Relaxed crystal structures

Co(OH)2 (C2/m), relaxed in r2SCAN:
{"group": "C2/m", "cell": {"a": 5.528, "b": 3.142, "c": 4.602, "beta": 88.73}, "sites": [["Co", "2a", 0, 0, 0], ["O", "4i", 0.3343, 0, 0.2261], ["H", "4i", 0.3367, 0, 0.4354]]}

LiCoBO3 (Cc), relaxed in r2SCAN:
{"group": "Cc", "cell": {"a": 8.478, "b": 5.096, "c": 6.214, "beta": 113.4}, "sites": [["Co", "4a", 0.198, 0.4476, 0.825], ["Li", "4a", 0.8038, 0.455, 0.6451], ["B", "4a", 0.0044, 0.0652, 0.2355], ["O", "4a", -0.0007, 0.3319, 0.2338], ["O", "4a", 0.156, 0.9313, 0.3], ["O", "4a", 0.8484, 0.9272, 0.1688]]}

BeCoSiO4 (I212121), relaxed in r2SCAN:
{"group": "I2_12_12_1", "cell": {"a": 6.577, "b": 6.534, "c": 6.197}, "sites": [["Be", "4a", 0.1012, 0, 0.25], ["Si", "4b", 0.25, 0.6566, 0], ["Co", "4c", 0, 0.25, 0.8882], ["O", "8d", 0.2506, 0.2018, 0.2805], ["O", "8d", 0.4512, 0.511, 0.9682]]}

Co2B2O5 (C2), relaxed in r2SCAN:
{"group": "C2", "cell": {"a": 11.132, "b": 4.694, "c": 4.617, "beta": 98.86}, "sites": [["Co", "4c", 0.2521, 0.139, 0.7397], ["B", "4c", 0.1059, 0.1078, 0.1495], ["O", "2a", 0, -0.0005, 0], ["O", "4c", 0.1603, 0.9647, 0.3949], ["O", "4c", 0.1635, 0.3291, 0.0323]]}

Zn2B2O5 (C2), no spin, relaxed in r2SCAN:
{"group": "C2", "cell": {"a": 11.435, "b": 4.656, "c": 4.563, "beta": 99.59}, "sites": [["Zn", "4c", 0.2534, 0.139, 0.7392], ["B", "4c", 0.1057, 0.112, 0.1465], ["O", "2a", 0, 0.0098, 0], ["O", "4c", 0.1598, 0.9633, 0.3928], ["O", "4c", 0.1629, 0.3305, 0.0246]]}

Zn2B2O5 (P-1), no spin, relaxed in r2SCAN:
{"group": "P-1", "cell": {"a": 3.157, "b": 6.107, "c": 9.281, "alpha": 103.93, "beta": 90.58, "gamma": 92.76}, "sites": [["Zn", "2i", 0.748, 0.2169, 0.3625], ["Zn", "2i", 0.2349, 0.3641, 0.0989], ["B", "2i", 0.6779, 0.6819, 0.3559], ["B", "2i", 0.317, 0.8797, 0.1696], ["O", "2i", 0.262, 0.6946, 0.0535], ["O", "2i", 0.18, 0.0886, 0.1791], ["O", "2i", 0.7241, 0.4765, 0.2605], ["O", "2i", 0.5343, 0.8608, 0.3004], ["O", "2i", 0.7515, 0.725, 0.504]]}
